Relaxed surfaces of Pt8Te (P-3m1)

Miller indices refer to the conventional cell with roughly a = 5.5 Å, c = 11.6 Å. A slab's termination, or an adsorbate's site, needn't be the most stable one. Unless it was free, the lattice is the bulk crystal's, which may come from another functional.

A (0001) slab with H added as an adsorbate (HPt16Te2), relaxed in RPBE with the first 13 atoms held:
19
Lattice="5.4664 0 0 -2.7332 4.7341 0 0 0 25.6327" pbc="T T F"
Te 2.733 1.578 5.898
Pt -1.334 2.386 7.926
Pt 1.334 2.386 7.926
Pt 0 4.697 7.926
Pt 0 0 7.973
Pt 0 3.156 10.288
Pt 1.367 0.789 10.391
Pt 4.099 0.789 10.391
Pt 2.733 3.156 10.391
Pt 0 1.578 12.741
Pt -1.366 3.945 12.741
Pt 1.366 3.945 12.741
Pt 2.733 1.578 12.845
Pt 0 0 15.213
Pt 2.733 0.032 15.197
Pt 1.395 2.351 15.197
Pt 4.072 2.351 15.197
H 0 0 16.764
Te 0 3.156 17.248

A (0001) slab with H added as an adsorbate (HPt16Te2), relaxed in RPBE with the first 13 atoms held:
19
Lattice="5.4664 0 0 -2.7332 4.7341 0 0 0 25.6327" pbc="T T F"
Te 2.733 1.578 5.898
Pt -1.334 2.386 7.926
Pt 1.334 2.386 7.926
Pt 0 4.697 7.926
Pt 0 0 7.973
Pt 0 3.156 10.288
Pt 1.367 0.789 10.391
Pt 4.099 0.789 10.391
Pt 2.733 3.156 10.391
Pt 0 1.578 12.741
Pt -1.366 3.945 12.741
Pt 1.366 3.945 12.741
Pt 2.733 1.578 12.845
Pt 2.771 0.037 15.229
Pt 1.418 2.382 15.229
Pt 4.093 2.363 15.213
Pt 2.726 4.73 15.169
H 1.187 0.686 16.16
Te 0 3.156 17.292

A (0001) slab with O2H added as an adsorbate (HO2Pt16Te2), relaxed in RPBE with the first 13 atoms held:
21
Lattice="5.4664 0 0 -2.7332 4.7341 0 0 0 25.6327" pbc="T T F"
Te 2.733 1.578 5.898
Pt -1.334 2.386 7.926
Pt 1.334 2.386 7.926
Pt 0 4.697 7.926
Pt 0 0 7.973
Pt 0 3.156 10.288
Pt 1.367 0.789 10.391
Pt 4.099 0.789 10.391
Pt 2.733 3.156 10.391
Pt 0 1.578 12.741
Pt -1.366 3.945 12.741
Pt 1.366 3.945 12.741
Pt 2.733 1.578 12.845
Pt 1.302 2.406 15.102
Pt 5.398 0.041 15.277
Pt 2.694 0.054 15.278
Pt 4.036 2.376 15.276
Te -1.255 3.88 17.374
O 0.418 2.928 18.378
O 0.119 2.996 19.813
H 0.715 3.719 20.09

A (0001) slab with O2H added as an adsorbate (HO2Pt16Te2), relaxed in RPBE with the first 13 atoms held:
21
Lattice="5.4664 0 0 -2.7332 4.7341 0 0 0 25.6327" pbc="T T F"
Te 2.733 1.578 5.898
Pt -1.334 2.386 7.926
Pt 1.334 2.386 7.926
Pt 0 4.697 7.926
Pt 0 0 7.973
Pt 0 3.156 10.288
Pt 1.367 0.789 10.391
Pt 4.099 0.789 10.391
Pt 2.733 3.156 10.391
Pt 0 1.578 12.741
Pt -1.366 3.945 12.741
Pt 1.366 3.945 12.741
Pt 2.733 1.578 12.845
Pt 0.119 0.08 15.136
Pt -1.264 2.44 15.205
Pt 2.853 0.118 15.283
Pt 1.513 2.429 15.273
Te 0.205 3.273 17.341
O 2.805 4.536 18.729
O 1.576 3.79 18.936
H -0.103 0.581 19.293
